Relaxed surfaces of TiTaB2 (Pmc21)

Miller indices refer to the conventional cell with roughly a = 3.1 Å, b = 4.6 Å, c = 6.2 Å. A slab's termination, or an adsorbate's site, needn't be the most stable one. Unless it was free, the lattice is the bulk crystal's, which may come from another functional.

A (102) slab (20 B, 10 Ta and 10 Ti atoms), relaxed in r2SCAN with the first 16 atoms held:
40
Lattice="4.6317 0 0 0 8.6743 0 0 0 24.4032" pbc="T T F"
Ti 0.589 2.918 10.256
Ti 4.043 7.255 10.256
B 3.962 0.939 10.448
B 0.67 5.277 10.448
B 3.038 0.104 11.787
B 1.594 4.441 11.787
Ta 2.9 2.471 11.987
Ta 1.732 6.808 11.987
Ti 0.589 0.739 12.425
Ti 4.043 5.076 12.425
B 0.67 3.098 12.616
B 3.962 7.435 12.616
B 1.594 2.262 13.956
B 3.038 6.599 13.956
Ta 2.9 0.292 14.155
Ta 1.732 4.629 14.155
B 1.684 0.177 7.517
B 2.948 4.515 7.517
Ta 1.728 2.488 7.723
Ta 2.904 6.826 7.723
Ti 4.041 0.757 8.103
Ti 0.59 5.094 8.103
B 3.92 3.14 8.23
B 0.711 7.477 8.23
B 3.028 2.3 9.628
B 1.604 6.637 9.628
Ta 1.725 0.321 9.838
Ta 2.907 4.658 9.838
Ti 4.04 2.9 14.563
Ti 0.592 7.237 14.563
B 0.673 0.909 14.774
B 3.958 5.246 14.774
B 1.563 0.073 16.175
B 3.069 4.41 16.175
Ta 1.733 2.457 16.276
Ta 2.899 6.794 16.276
Ti 4.039 0.717 16.727
Ti 0.593 5.055 16.727
B 3.999 3.011 16.833
B 0.633 7.348 16.833

A (010) slab (12 B, 6 Ta and 6 Ti atoms), relaxed in r2SCAN with the first 8 atoms held:
24
Lattice="3.0742 0 0 0 6.1188 0 0 0 27.871" pbc="T T F"
B 0 5.942 12.082
Ta 1.537 4.13 12.22
Ta 1.537 1.071 13.388
B 0 2.882 13.526
B 1.537 3.242 14.45
Ti 0 5.042 14.531
Ti 0 1.982 15.709
B 1.537 0.183 15.789
Ta 1.537 4.254 7.674
B 0 5.814 7.772
Ta 1.537 1.024 8.717
B 0 2.885 8.888
B 1.537 3.229 9.794
Ti 0 4.983 9.947
Ti 0 1.966 11.047
B 1.537 0.185 11.141
B 0 5.948 16.719
Ta 1.537 4.147 16.886
Ta 1.537 1.105 17.997
B 0 2.891 18.207
B 1.537 3.235 19.072
Ti 0 5.074 19.269
B 1.537 0.339 20.156
Ti 0 1.87 20.307

A (011) slab (12 B, 6 Ta and 6 Ti atoms), relaxed in r2SCAN with the first 8 atoms held:
24
Lattice="3.0742 0 0 0 7.6742 0 0 0 25.0717" pbc="T T F"
Ti 0 4.377 11.143
B 1.537 6.141 11.386
B 0 2.048 11.645
B 1.537 2.893 12.165
B 0 6.412 12.34
Ta 1.537 0.521 12.629
Ta 1.537 5.051 13.543
Ti 0 2.648 13.929
Ti 0 1.585 7.505
B 1.537 3.211 7.791
B 0 6.96 8.12
B 1.537 0.031 8.374
B 0 3.601 8.508
Ta 1.537 5.372 8.853
Ta 1.537 2.23 9.888
Ti 0 7.551 10.278
Ti 0 7.163 14.852
B 1.537 1.241 15.062
B 0 4.85 15.34
B 1.537 5.69 15.861
B 0 1.511 15.994
Ta 1.537 3.321 16.282
Ta 1.537 0.138 17.169
Ti 0 5.52 17.563

A (021) slab (20 B, 10 Ta and 10 Ti atoms), relaxed in r2SCAN with the first 12 atoms held:
40
Lattice="3.0742 0 0 0 13.0848 0 0 0 24.7378" pbc="T T F"
B 1.537 11.797 10.62
B 1.537 2.048 10.79
B 0 2.038 11.782
B 0 5.411 12.05
Ti 0 7.786 12.225
Ti 0 11.064 12.244
Ta 1.537 0.393 12.552
Ta 1.537 3.668 12.562
B 1.537 6.075 12.786
B 1.537 9.41 12.956
B 0 9.4 13.948
B 0 12.773 14.215
B 0 0.374 7.783
B 0 3.726 7.875
Ti 0 9.443 7.95
Ti 0 6.113 7.98
Ta 1.537 1.976 8.199
Ta 1.537 11.889 8.231
B 1.537 4.406 8.294
B 1.537 7.77 8.645
B 0 7.765 9.612
B 0 11.127 9.881
Ti 0 0.406 10.118
Ti 0 3.712 10.126
Ta 1.537 6.119 10.385
Ta 1.537 9.392 10.379
Ti 0 2.062 14.419
Ti 0 5.342 14.398
Ta 1.537 7.766 14.707
Ta 1.537 11.04 14.704
B 1.537 0.366 14.963
B 1.537 3.686 15.097
B 0 3.69 16.068
B 0 7.086 16.631
Ti 0 12.683 16.597
Ti 0 9.477 16.658
Ta 1.537 2.036 16.832
Ta 1.537 5.347 16.793
B 1.537 7.719 17
B 1.537 11.086 17

A (112) slab (24 B, 12 Ta and 12 Ti atoms), relaxed in r2SCAN with the first 16 atoms held:
48
Lattice="5.5591 0 0 -2.159 7.9801 0 0 0 25.8023" pbc="T T F"
Ti 3.368 4.082 11.378
B -1.408 6.313 11.517
B -0.372 2.617 11.726
Ti 0.491 7.654 11.877
Ta 0.593 4.779 11.965
B 3.567 1.847 12.085
B 2.531 6.095 12.338
Ta 5.425 0.375 12.46
Ti 1.668 2.438 13.342
B 2.451 4.668 13.481
B 3.487 0.973 13.69
Ti -1.209 6.01 13.841
Ta 4.452 3.135 13.929
B 1.867 0.203 14.049
B 0.831 4.451 14.302
Ta 1.566 6.71 14.424
Ti 1.24 7.375 7.537
B 4.2 1.616 7.694
B 3.073 5.945 7.926
Ti 0.465 2.986 7.972
Ta 0.507 0.116 8.102
B 1.527 5.15 8.216
B 2.539 1.41 8.317
Ta 3.286 3.669 8.563
Ti -0.496 5.724 9.306
B 0.276 7.958 9.525
B 1.357 4.27 9.773
Ti 4.332 1.316 9.938
Ta 2.28 6.434 10.044
B -0.298 3.503 10.099
B -1.338 7.747 10.366
Ta 1.564 2.023 10.468
Ti -0.028 0.789 15.328
B 0.745 3.028 15.449
B -0.366 7.299 15.68
Ti 2.667 4.341 15.756
Ta 2.765 1.478 15.878
B 3.536 6.527 15.993
B 4.689 2.804 16.289
Ta -0.128 5.064 16.493
Ti 1.648 7.115 17.255
B 4.582 1.37 17.502
B 3.397 5.649 17.562
Ti 1.03 2.702 17.739
B 1.87 4.841 17.837
Ta -1.088 7.813 17.785
B 2.894 1.193 18.161
Ta 3.651 3.414 18.236
